Relaxed structures from a DFT study of an O vacancy near the interface of SiO2 on the polar faces of 4H-SiC

They can include metastable forms and reference structures, such as a clean host or a free molecule. Learned potentials proposed many of the starting structures, and made any amorphous part.

A reaction's end (C91FH9O62Si120), relaxed in r2SCAN:
283
Lattice="11.0972 0 0 -0.4268 11.089 0 -0.8096 0.6209 25.9901" pbc="T T T"
C 4.08 4.639 0.492
C 4.964 1.637 0.637
C 3.189 7.634 0.609
C 7.983 1.055 0.721
C 1.905 2.388 0.748
C 0.993 5.314 0.712
C 6.176 6.87 0.689
C 8.296 9.036 0.692
C 2.339 10.57 0.749
C 10.866 0.122 0.758
C 10.034 3.064 0.773
C 7.052 3.9 0.768
C 9.205 6.079 0.796
C 0.202 8.299 0.792
C 5.322 9.823 0.775
Si 3.648 2.9 1.218
Si 2.773 5.861 1.155
Si 6.618 2.184 1.341
Si 5.755 5.136 1.283
Si 7.872 7.329 1.34
Si 4.894 8.092 1.321
Si 1.914 8.829 1.329
Si 7.052 10.331 1.257
Si 1.478 0.667 1.369
Si 0.626 3.589 1.369
Si 8.757 4.329 1.375
Si -0.206 6.595 1.424
Si 10.001 9.508 1.368
Si 4.053 11.05 1.353
Si 9.652 1.376 1.482
C 2.765 5.848 3.115
C 6.609 2.157 3.229
C 3.634 2.901 3.152
C 5.741 5.116 3.186
C 7.888 7.324 3.224
C 4.89 8.076 3.208
C 1.918 8.81 3.222
C 7.048 10.318 3.182
C 4.048 11.041 3.235
C 1.482 0.673 3.252
C 9.614 1.395 3.32
C 0.633 3.615 3.251
C 8.749 4.363 3.251
C -0.208 6.577 3.279
C 10.013 9.526 3.251
Si 3.197 1.183 3.849
Si 5.321 3.391 3.834
Si 2.354 4.13 3.811
Si 7.45 5.599 3.845
Si 4.46 6.345 3.815
Si 1.51 7.077 3.842
Si 6.603 8.576 3.827
Si 6.183 0.434 3.853
Si 0.223 1.901 3.911
Si 8.311 2.639 3.881
Si 10.458 4.849 3.882
Si 9.594 7.809 3.88
Si 3.618 9.311 3.857
Si 0.631 10.031 3.872
Si 8.738 10.757 3.889
C 6.176 0.419 5.749
C 5.319 3.382 5.738
C 2.35 4.127 5.728
C 7.448 5.597 5.74
C 4.46 6.345 5.723
C 1.5 7.075 5.742
C 6.596 8.567 5.73
C 3.19 1.175 5.755
C 0.207 1.899 5.788
C 8.303 2.634 5.765
C 10.45 4.851 5.764
C 9.591 7.809 5.765
C 3.614 9.306 5.755
C 0.628 10.031 5.769
C 8.73 10.757 5.773
Si 1.487 0.67 6.4
Si 9.585 1.398 6.382
Si 6.591 2.14 6.374
Si 3.618 2.894 6.383
Si 0.646 3.63 6.377
Si 8.733 4.363 6.369
Si 5.734 5.112 6.357
Si 2.768 5.845 6.378
Si -0.21 6.58 6.368
Si 7.869 7.329 6.359
Si 4.89 8.069 6.367
Si 1.913 8.8 6.386
Si 10.016 9.534 6.395
Si 7.02 10.28 6.391
Si 4.042 11.028 6.387
C 8.731 4.358 8.248
C 5.726 5.112 8.245
C -0.212 6.582 8.247
C 7.861 7.332 8.237
C 1.48 0.671 8.293
C 9.577 1.392 8.257
C 6.58 2.128 8.26
C 3.613 2.885 8.287
C 0.645 3.628 8.259
C 2.76 5.841 8.281
C 4.886 8.065 8.266
C 1.907 8.798 8.28
C 10.011 9.536 8.282
C 7.013 10.281 8.286
C 4.034 11.022 8.288
Si 6.991 3.858 8.84
Si 9.161 6.114 8.829
Si 7.873 0.919 8.916
Si 4.881 1.652 8.944
Si 1.909 2.4 8.93
Si 10.039 3.107 8.852
Si 4.032 4.607 8.922
Si 1.052 5.346 8.913
Si 6.161 6.832 8.891
Si 3.187 7.566 8.919
Si 0.198 8.301 8.903
Si 8.294 9.046 8.903
Si 5.306 9.785 8.925
Si 2.33 10.523 8.921
Si -0.664 11.267 8.91
C 10.045 3.094 10.716
C 6.977 3.847 10.694
C 9.155 6.117 10.679
C 7.871 0.921 10.829
C 1.9 2.404 10.842
C 4.03 4.603 10.835
C 1.045 5.338 10.826
C 6.155 6.828 10.791
C 3.184 7.565 10.828
C 0.188 8.293 10.797
C 8.287 9.043 10.799
C 5.298 9.783 10.834
C 2.319 10.522 10.815
C -0.674 11.273 10.805
C 4.872 1.647 10.879
Si 8.725 4.353 11.111
Si 1.464 0.671 11.427
Si 5.762 5.089 11.399
Si -0.264 6.558 11.404
Si 7.872 7.297 11.392
Si 1.889 8.796 11.433
Si 10.005 9.54 11.399
Si 7.01 10.278 11.444
Si 9.58 1.425 11.457
Si 6.598 2.161 11.46
Si 3.591 2.893 11.518
Si 0.595 3.617 11.468
Si 2.756 5.84 11.464
Si 4.888 8.059 11.474
Si 4.01 10.996 11.498
C 8.727 4.334 12.837
C 1.461 0.667 13.291
C 5.801 5.074 13.282
C -0.297 6.527 13.307
C 7.884 7.266 13.288
C 1.865 8.79 13.314
C 9.999 9.552 13.267
C 7.003 10.276 13.332
C 9.571 1.449 13.437
C 6.607 2.171 13.396
C 0.551 3.616 13.428
C 2.77 5.852 13.371
C 4.898 8.051 13.424
C 4 10.977 13.429
C 3.566 2.908 13.495
Si 7.623 5.433 13.81
Si 9.58 7.808 13.847
Si 8.342 2.875 13.894
Si 10.182 4.788 13.866
Si 4.54 6.292 13.937
Si 1.407 7.065 13.912
Si 0.596 10.031 13.901
Si 8.712 10.775 13.928
Si 6.154 0.423 13.979
Si 3.137 1.132 14.014
Si 0.208 1.862 14.016
Si 5.335 3.405 13.979
Si 6.642 8.522 13.964
Si 2.231 4.191 14.058
Si 3.537 9.214 14.07
C 8.706 4.404 15.163
H 1.248 7.136 15.36
O 9.517 7.941 15.478
O 6.043 0.425 15.598
O 5.505 3.616 15.612
O 4.779 6.155 15.568
O 6.961 8.562 15.598
O 0.623 10.173 15.553
O 8.713 10.521 15.56
O 2.901 0.983 15.652
O 0.392 1.628 15.683
O 1.966 4.494 15.671
O 3.296 8.964 15.7
Si 8.461 9.007 16.113
H 8.685 4.447 16.249
Si 1.467 0.493 16.274
Si 5.168 4.903 16.535
H 10.354 1.75 17.077
Si 2.383 5.146 17.104
O 2.451 6.761 17.113
Si 6.194 0.759 17.157
Si 3.074 8.259 17.167
O 7.4 1.818 17.318
O 3.854 4.553 17.41
O 4.844 1.447 17.75
O 6.241 5.27 17.681
O 8.73 8.962 17.673
O 4.565 8.185 17.797
O 9.966 1.528 17.937
O 6.072 10.431 17.899
O 1.07 11.387 17.889
O 2.073 9.069 18.18
O 1.474 4.62 18.328
Si 8.568 2.164 18.384
O 8.69 3.781 18.541
O 8.879 6.473 18.718
Si 5.58 9.089 18.666
Si 8.427 8.014 18.937
Si 4.473 2.208 19.135
Si 1.299 10.225 19.056
O 2.9 2.569 19.223
O 6.824 8.175 19.166
Si 5.819 5.026 19.27
O 5.397 3.477 19.434
Si 8.639 5.074 19.519
Si 1.826 3.703 19.633
H 4.777 5.942 19.723
O 8.128 1.442 19.764
O 4.745 9.552 19.956
O 0.431 3.059 20.125
O 9.332 8.614 20.116
O 7.157 5.212 20.16
O 4.847 1.156 20.3
O 2.386 10.643 20.283
Si -0.734 9.762 20.629
O 9.711 4.873 20.703
Si 4 10.75 20.699
O 2.428 4.593 20.875
O 9.397 10.995 21.114
Si 8.725 1.109 21.226
H 1.993 0.555 21.3
Si -0.559 3.602 21.296
O 9.51 2.442 21.723
O 1.087 6.666 21.728
F 1.462 1.082 21.877
O -0.04 9.059 21.937
O 7.419 0.801 22.172
Si 1.654 5.207 22.17
O 4.535 10.646 22.222
O 0.39 4.208 22.485
Si 0.261 7.667 22.698
Si 5.66 11.498 23.049
O 10.009 6.873 23.185
O 2.54 5.462 23.501
O 5.257 1.571 23.782
O 1.198 7.934 23.998
O 8.876 4.497 24.087
O 4.189 3.708 24.229
O 9.795 2.055 24.317
O 5.088 6.011 24.293
O 3.97 8.215 24.256
O 6.705 8.253 24.27
O 2.415 10.142 24.323
O 8.723 10.399 24.319
O 6.17 10.653 24.315
O 2.66 1.609 24.384
Si 9.63 5.925 24.444
O 0.015 11.236 24.353
Si 3.704 5.172 24.597
Si 4.128 2.205 24.735
Si 2.472 8.585 24.749
Si 5.343 7.527 24.811
Si 7.341 9.678 24.83
Si 1.522 11.343 24.891
Si 9.651 11.645 24.884
Si 8.826 3.152 25.032
O 7.467 2.167 25.31
O -0.061 5.697 25.267
O 8.584 6.796 25.338
H 1.013 3.018 25.643
H 6.269 4.503 25.663
H -0.629 8.874 25.687
H 4.476 10.455 25.673

A reaction's end (C91FH9O62Si120), relaxed in r2SCAN:
283
Lattice="11.0972 0 0 -0.4268 11.089 0 -0.8096 0.6209 25.9901" pbc="T T T"
C 4.08 4.636 0.492
C 4.96 1.633 0.623
C 3.188 7.63 0.61
C 10.869 0.118 0.749
C 7.982 1.052 0.718
C 1.904 2.387 0.743
C 0.992 5.311 0.711
C 6.175 6.867 0.687
C 8.295 9.034 0.687
C 2.337 10.569 0.742
C 10.033 3.062 0.77
C 7.051 3.897 0.765
C 9.203 6.077 0.798
C 0.201 8.296 0.789
C 5.322 9.819 0.77
Si 3.647 2.897 1.215
Si 2.772 5.857 1.158
Si 6.616 2.18 1.335
Si 5.756 5.134 1.284
Si 7.871 7.328 1.339
Si 4.894 8.089 1.321
Si 1.913 8.825 1.327
Si 7.051 10.328 1.255
Si 4.053 11.048 1.348
Si 1.477 0.667 1.367
Si 0.625 3.586 1.367
Si 8.756 4.326 1.375
Si -0.207 6.592 1.424
Si 10 9.506 1.364
Si 9.652 1.373 1.478
C 3.634 2.899 3.147
C 2.764 5.846 3.114
C 1.481 0.672 3.248
C 6.607 2.154 3.223
C 0.632 3.614 3.248
C 8.748 4.361 3.249
C 5.74 5.115 3.184
C 7.888 7.323 3.223
C 4.89 8.075 3.205
C 1.918 8.809 3.218
C 10.012 9.525 3.247
C 7.047 10.316 3.179
C 4.048 11.04 3.229
C 9.615 1.393 3.315
C -0.209 6.576 3.278
Si 3.197 1.181 3.847
Si 5.321 3.389 3.832
Si 2.354 4.127 3.81
Si 7.449 5.598 3.845
Si 4.46 6.344 3.815
Si 1.509 7.075 3.842
Si 6.603 8.575 3.826
Si 6.183 0.432 3.851
Si 0.222 1.899 3.909
Si 8.31 2.636 3.879
Si 10.457 4.847 3.882
Si 9.593 7.808 3.879
Si 3.618 9.31 3.855
Si 0.63 10.03 3.87
Si 8.738 10.755 3.887
C 6.176 0.419 5.746
C 5.319 3.382 5.736
C 2.35 4.126 5.726
C 7.448 5.597 5.738
C 4.46 6.345 5.721
C 1.5 7.075 5.74
C 6.596 8.567 5.728
C 3.19 1.174 5.752
C 0.207 1.899 5.786
C 8.303 2.633 5.762
C 10.449 4.85 5.762
C 9.591 7.809 5.763
C 3.614 9.306 5.752
C 0.628 10.031 5.766
C 8.73 10.757 5.77
Si 1.487 0.67 6.399
Si 9.584 1.397 6.382
Si 6.59 2.139 6.373
Si 3.618 2.893 6.383
Si 0.646 3.629 6.377
Si 8.733 4.362 6.369
Si 5.734 5.112 6.357
Si 2.768 5.845 6.378
Si -0.211 6.579 6.368
Si 7.87 7.328 6.359
Si 4.889 8.068 6.367
Si 1.913 8.8 6.386
Si 10.016 9.533 6.394
Si 7.02 10.279 6.391
Si 4.042 11.028 6.387
C 8.731 4.358 8.247
C 5.726 5.112 8.243
C -0.212 6.582 8.245
C 7.861 7.333 8.236
C 1.48 0.671 8.291
C 9.577 1.393 8.256
C 6.58 2.128 8.259
C 3.613 2.886 8.286
C 0.645 3.628 8.258
C 2.76 5.842 8.279
C 4.886 8.065 8.264
C 1.907 8.798 8.278
C 10.011 9.537 8.28
C 7.013 10.281 8.284
C 4.034 11.022 8.286
Si 6.991 3.859 8.841
Si 9.161 6.114 8.829
Si 7.873 0.919 8.916
Si 4.881 1.652 8.944
Si 1.909 2.401 8.93
Si 10.039 3.108 8.853
Si 4.032 4.607 8.923
Si 1.052 5.346 8.914
Si 6.162 6.832 8.891
Si 3.187 7.566 8.919
Si 0.197 8.302 8.903
Si 8.295 9.047 8.903
Si 5.306 9.785 8.925
Si 2.33 10.524 8.921
Si -0.664 11.268 8.911
C 10.045 3.095 10.716
C 6.977 3.848 10.693
C 9.155 6.118 10.678
C 7.871 0.923 10.828
C 1.901 2.406 10.841
C 4.03 4.604 10.835
C 1.045 5.34 10.826
C 6.156 6.828 10.79
C 3.184 7.566 10.827
C 0.188 8.294 10.795
C 8.287 9.045 10.798
C 5.298 9.784 10.832
C 2.32 10.523 10.813
C -0.673 11.274 10.804
C 4.872 1.649 10.879
Si 8.725 4.354 11.112
Si 1.464 0.672 11.428
Si 5.762 5.09 11.401
Si -0.264 6.559 11.405
Si 7.872 7.298 11.393
Si 1.889 8.797 11.433
Si 10.005 9.541 11.401
Si 7.01 10.28 11.445
Si 9.58 1.426 11.458
Si 6.598 2.163 11.462
Si 3.591 2.895 11.521
Si 0.596 3.619 11.47
Si 2.757 5.841 11.467
Si 4.89 8.059 11.474
Si 4.01 10.998 11.499
C 8.727 4.336 12.837
C 1.461 0.669 13.29
C 5.802 5.075 13.284
C -0.296 6.53 13.308
C 7.885 7.268 13.288
C 1.865 8.793 13.311
C 10 9.554 13.268
C 7.004 10.278 13.331
C 9.571 1.451 13.436
C 6.606 2.174 13.398
C 0.552 3.619 13.428
C 2.771 5.855 13.374
C 4.9 8.052 13.419
C 4.001 10.979 13.429
C 3.565 2.91 13.498
Si 7.623 5.435 13.811
Si 8.343 2.877 13.895
Si 10.183 4.79 13.867
Si 4.542 6.295 13.942
Si 1.408 7.069 13.914
Si 9.58 7.811 13.851
Si 0.597 10.035 13.904
Si 8.713 10.777 13.929
Si 6.154 0.425 13.982
Si 3.136 1.133 14.018
Si 0.209 1.864 14.016
Si 5.333 3.408 13.985
Si 6.643 8.524 13.964
Si 2.231 4.195 14.065
Si 3.54 9.213 14.065
C 8.706 4.406 15.163
H 1.246 7.142 15.361
O 9.514 7.944 15.48
O 6.047 0.43 15.601
O 5.497 3.62 15.618
O 4.785 6.158 15.572
O 6.96 8.565 15.597
O 0.623 10.18 15.554
O 8.712 10.524 15.56
O 2.9 0.985 15.654
O 0.392 1.634 15.68
O 1.964 4.5 15.677
O 3.307 8.954 15.685
Si 8.459 9.01 16.117
H 8.686 4.449 16.249
Si 1.465 0.498 16.283
Si 5.162 4.907 16.546
H 10.363 1.765 17.066
Si 2.372 5.157 17.114
O 2.444 6.769 17.115
Si 6.192 0.761 17.162
Si 3.068 8.271 17.163
O 7.403 1.82 17.323
O 3.846 4.568 17.423
O 4.848 1.462 17.75
O 6.242 5.259 17.692
O 8.72 8.973 17.677
O 4.557 8.185 17.797
O 9.977 1.547 17.928
O 6.056 10.436 17.908
O 1.047 11.42 17.898
O 2.099 9.148 18.126
O 1.464 4.593 18.331
Si 8.576 2.17 18.379
O 8.702 3.788 18.544
O 8.856 6.497 18.732
Si 5.557 9.094 18.677
Si 8.405 8.039 18.949
Si 4.484 2.201 19.147
Si 1.306 10.246 19.062
O 2.914 2.572 19.239
O 6.799 8.172 19.161
Si 5.834 5.018 19.285
F 0.52 7.274 19.329
O 5.404 3.472 19.454
Si 8.651 5.089 19.512
Si 1.83 3.689 19.634
H 4.798 5.938 19.746
O 8.152 1.435 19.76
O 4.733 9.553 19.973
O 0.467 3.008 20.185
O 7.176 5.192 20.176
H 0.758 6.954 20.187
O 9.238 8.694 20.151
O 4.849 1.145 20.305
O 2.368 10.632 20.284
Si -0.73 9.775 20.6
O 9.761 4.893 20.673
Si 3.955 10.747 20.705
O 2.411 4.609 20.876
O 9.472 11.054 21.145
Si 8.739 1.115 21.226
Si -0.562 3.608 21.297
O 9.483 2.476 21.728
O 1.072 6.66 21.743
O -0.05 9.045 21.917
O 7.428 0.789 22.164
Si 1.655 5.191 22.19
O 4.517 10.65 22.229
O 0.384 4.205 22.503
Si 0.237 7.684 22.717
Si 5.659 11.495 23.031
O 9.998 6.87 23.188
O 2.535 5.478 23.511
O 5.275 1.584 23.772
O 1.19 7.929 24.002
O 8.871 4.493 24.084
O 4.16 3.704 24.213
O 2.668 1.587 24.34
O 9.792 2.054 24.309
O 5.091 6.002 24.294
O 3.964 8.2 24.254
O 6.702 8.252 24.267
O 2.407 10.128 24.323
O 8.73 10.391 24.317
O 6.173 10.656 24.305
O 0.023 11.26 24.317
Si 9.622 5.92 24.449
Si 3.704 5.171 24.603
Si 4.131 2.199 24.717
Si 5.343 7.522 24.809
Si 2.471 8.575 24.753
Si 7.339 9.679 24.824
Si 1.525 11.336 24.889
Si 9.654 11.643 24.874
Si 8.823 3.148 25.029
O 7.468 2.162 25.308
O -0.065 5.697 25.264
O 8.576 6.792 25.339
H 1.011 3.016 25.638
H 6.271 4.504 25.66
H -0.632 8.869 25.684
H 4.479 10.45 25.668

A reaction's end (C91FH9O62Si120), relaxed in r2SCAN:
283
Lattice="11.0972 0 0 -0.4268 11.089 0 -0.8096 0.6209 25.9901" pbc="T T T"
C 4.084 4.635 0.492
C 4.963 1.632 0.628
C 3.19 7.631 0.609
C 7.985 1.052 0.718
C 1.907 2.387 0.745
C 0.995 5.311 0.71
C 6.177 6.868 0.688
C 8.298 9.034 0.688
C 2.34 10.57 0.744
C 10.872 0.119 0.75
C 10.035 3.062 0.772
C 7.054 3.897 0.767
C 9.207 6.077 0.795
C 0.204 8.297 0.79
C 5.324 9.819 0.772
Si 3.65 2.897 1.215
Si 2.775 5.858 1.155
Si 6.618 2.181 1.336
Si 5.758 5.135 1.283
Si 7.874 7.327 1.337
Si 4.896 8.089 1.32
Si 1.916 8.825 1.326
Si 7.054 10.329 1.254
Si 4.056 11.047 1.35
Si 1.479 0.667 1.367
Si 0.627 3.588 1.367
Si 8.759 4.327 1.373
Si -0.204 6.593 1.422
Si 10.003 9.506 1.364
Si 9.655 1.374 1.478
C 3.636 2.899 3.149
C 2.766 5.847 3.114
C 1.483 0.672 3.249
C 6.61 2.155 3.225
C 0.634 3.614 3.249
C 8.751 4.362 3.25
C 5.743 5.115 3.185
C 7.89 7.323 3.223
C 4.892 8.075 3.206
C 1.92 8.809 3.219
C 10.015 9.525 3.248
C 7.049 10.316 3.179
C 4.05 11.039 3.231
C 9.617 1.393 3.317
C -0.206 6.576 3.278
Si 3.199 1.181 3.847
Si 5.323 3.389 3.832
Si 2.356 4.128 3.809
Si 7.451 5.598 3.844
Si 4.462 6.344 3.814
Si 1.511 7.076 3.841
Si 6.605 8.575 3.825
Si 6.185 0.432 3.851
Si 0.224 1.9 3.909
Si 8.312 2.637 3.879
Si 10.459 4.848 3.881
Si 9.595 7.808 3.878
Si 3.62 9.31 3.855
Si 0.633 10.03 3.87
Si 8.74 10.755 3.887
C 6.177 0.419 5.747
C 5.32 3.382 5.737
C 2.351 4.126 5.727
C 7.449 5.597 5.739
C 4.461 6.345 5.722
C 1.502 7.075 5.741
C 6.598 8.567 5.729
C 3.192 1.174 5.753
C 0.208 1.899 5.787
C 8.305 2.634 5.763
C 10.451 4.851 5.763
C 9.592 7.809 5.763
C 3.615 9.306 5.753
C 0.629 10.031 5.768
C 8.732 10.757 5.771
Si 1.488 0.67 6.399
Si 9.586 1.397 6.381
Si 6.592 2.139 6.373
Si 3.619 2.894 6.383
Si 0.647 3.63 6.377
Si 8.734 4.362 6.368
Si 5.736 5.112 6.357
Si 2.769 5.845 6.378
Si -0.209 6.58 6.367
Si 7.871 7.329 6.358
Si 4.891 8.069 6.366
Si 1.914 8.8 6.385
Si 10.017 9.534 6.394
Si 7.021 10.28 6.39
Si 4.043 11.028 6.386
C 8.731 4.359 8.248
C 5.727 5.112 8.244
C -0.211 6.583 8.246
C 7.862 7.333 8.237
C 1.48 0.671 8.292
C 9.578 1.393 8.257
C 6.581 2.129 8.26
C 3.614 2.886 8.287
C 0.646 3.628 8.259
C 2.76 5.842 8.28
C 4.887 8.066 8.265
C 1.908 8.799 8.279
C 10.012 9.537 8.281
C 7.014 10.282 8.285
C 4.034 11.023 8.287
Si 6.992 3.859 8.842
Si 9.162 6.115 8.829
Si 7.873 0.92 8.917
Si 4.882 1.653 8.944
Si 1.91 2.401 8.93
Si 10.039 3.108 8.853
Si 4.033 4.608 8.922
Si 1.052 5.346 8.913
Si 6.162 6.832 8.89
Si 3.187 7.567 8.918
Si 0.198 8.302 8.903
Si 8.295 9.047 8.903
Si 5.306 9.786 8.924
Si 2.331 10.524 8.921
Si -0.664 11.268 8.91
C 10.045 3.096 10.717
C 6.977 3.849 10.696
C 9.156 6.119 10.68
C 7.87 0.924 10.83
C 1.901 2.406 10.842
C 4.03 4.605 10.836
C 1.045 5.34 10.826
C 6.156 6.829 10.791
C 3.184 7.567 10.827
C 0.187 8.295 10.796
C 8.287 9.045 10.799
C 5.298 9.785 10.833
C 2.319 10.523 10.814
C -0.674 11.274 10.805
C 4.872 1.649 10.88
Si 8.725 4.354 11.113
Si 1.464 0.673 11.428
Si 5.762 5.092 11.403
Si -0.264 6.56 11.405
Si 7.873 7.298 11.392
Si 1.889 8.798 11.431
Si 10.005 9.542 11.401
Si 7.01 10.28 11.445
Si 9.579 1.426 11.459
Si 6.597 2.164 11.463
Si 3.591 2.896 11.52
Si 0.596 3.619 11.468
Si 2.756 5.842 11.462
Si 4.889 8.06 11.472
Si 4.01 10.998 11.498
C 8.726 4.337 12.839
C 1.46 0.669 13.29
C 5.8 5.078 13.289
C -0.296 6.531 13.311
C 7.885 7.268 13.288
C 1.864 8.792 13.311
C 9.999 9.555 13.269
C 7.003 10.279 13.332
C 9.57 1.451 13.438
C 6.605 2.175 13.402
C 0.551 3.619 13.429
C 2.77 5.855 13.368
C 4.899 8.052 13.419
C 3.999 10.978 13.43
C 3.565 2.911 13.501
Si 7.623 5.437 13.813
Si 8.342 2.877 13.897
Si 10.182 4.79 13.868
Si 4.537 6.296 13.939
Si 1.409 7.068 13.911
Si 9.58 7.812 13.852
Si 0.596 10.036 13.903
Si 8.711 10.776 13.932
Si 6.153 0.425 13.983
Si 3.135 1.133 14.019
Si 0.208 1.864 14.016
Si 5.333 3.41 13.987
Si 6.642 8.524 13.963
Si 2.231 4.196 14.058
Si 3.539 9.212 14.06
C 8.706 4.408 15.165
H 1.262 7.138 15.36
O 9.513 7.943 15.482
O 6.04 0.426 15.601
O 5.493 3.63 15.621
O 4.75 6.163 15.577
O 6.957 8.56 15.596
O 0.624 10.178 15.554
O 8.709 10.519 15.562
O 2.898 0.983 15.655
O 0.392 1.634 15.68
O 1.965 4.518 15.672
O 3.3 8.936 15.686
Si 8.455 9.005 16.12
Si 1.462 0.497 16.284
H 8.686 4.451 16.252
Si 5.16 4.917 16.546
H 10.353 1.773 17.067
Si 2.368 5.141 17.117
Si 6.186 0.756 17.163
O 2.377 6.78 17.201
Si 3.077 8.28 17.168
O 7.396 1.811 17.324
O 3.843 4.581 17.426
O 4.838 1.45 17.75
O 6.231 5.274 17.695
O 8.707 8.963 17.68
O 4.559 8.171 17.798
O 9.971 1.548 17.927
O 6.049 10.426 17.902
O 1.048 11.41 17.896
O 2.096 9.134 18.145
O 1.455 4.593 18.332
Si 8.567 2.166 18.382
H 1.011 7.133 18.428
O 8.68 3.784 18.543
O 8.814 6.481 18.731
Si 5.554 9.092 18.683
F 0.318 7.271 19.039
Si 8.398 8.029 18.955
Si 4.469 2.196 19.143
Si 1.294 10.251 19.076
O 2.898 2.567 19.22
O 6.793 8.178 19.179
Si 5.817 5.017 19.288
O 5.387 3.47 19.435
Si 8.628 5.078 19.523
Si 1.823 3.686 19.644
H 4.779 5.936 19.747
O 8.147 1.43 19.762
O 4.709 9.554 19.961
O 0.453 3.011 20.178
O 7.153 5.18 20.187
O 9.246 8.673 20.15
O 4.838 1.149 20.308
O 2.36 10.641 20.288
Si -0.733 9.76 20.612
O 9.731 4.879 20.682
Si 3.947 10.75 20.709
O 2.42 4.587 20.88
O 9.464 11.042 21.137
Si 8.738 1.11 21.227
Si -0.567 3.61 21.303
O 9.488 2.464 21.732
O 1.103 6.664 21.75
O -0.048 9.05 21.925
O 7.427 0.783 22.163
Si 1.654 5.206 22.18
O 4.521 10.643 22.225
O 0.385 4.208 22.495
Si 0.259 7.668 22.693
Si 5.661 11.487 23.034
O 10.007 6.869 23.181
O 2.541 5.448 23.513
O 5.272 1.571 23.774
O 1.185 7.941 24.005
O 8.874 4.497 24.087
O 4.197 3.704 24.228
O 2.67 1.596 24.346
O 9.794 2.056 24.313
O 5.093 6.006 24.294
O 3.967 8.205 24.256
O 6.706 8.249 24.269
O 2.417 10.136 24.327
O 8.734 10.394 24.318
O 6.176 10.65 24.306
O 0.028 11.265 24.319
Si 9.631 5.925 24.441
Si 3.711 5.166 24.6
Si 4.137 2.197 24.722
Si 2.469 8.578 24.747
Si 5.344 7.524 24.808
Si 7.345 9.676 24.825
Si 1.529 11.341 24.89
Si 9.657 11.645 24.875
Si 8.825 3.152 25.03
O 7.469 2.165 25.309
O -0.06 5.694 25.265
O 8.587 6.797 25.338
H 1.013 3.017 25.639
H 6.271 4.504 25.662
H -0.627 8.868 25.684
H 4.48 10.45 25.67
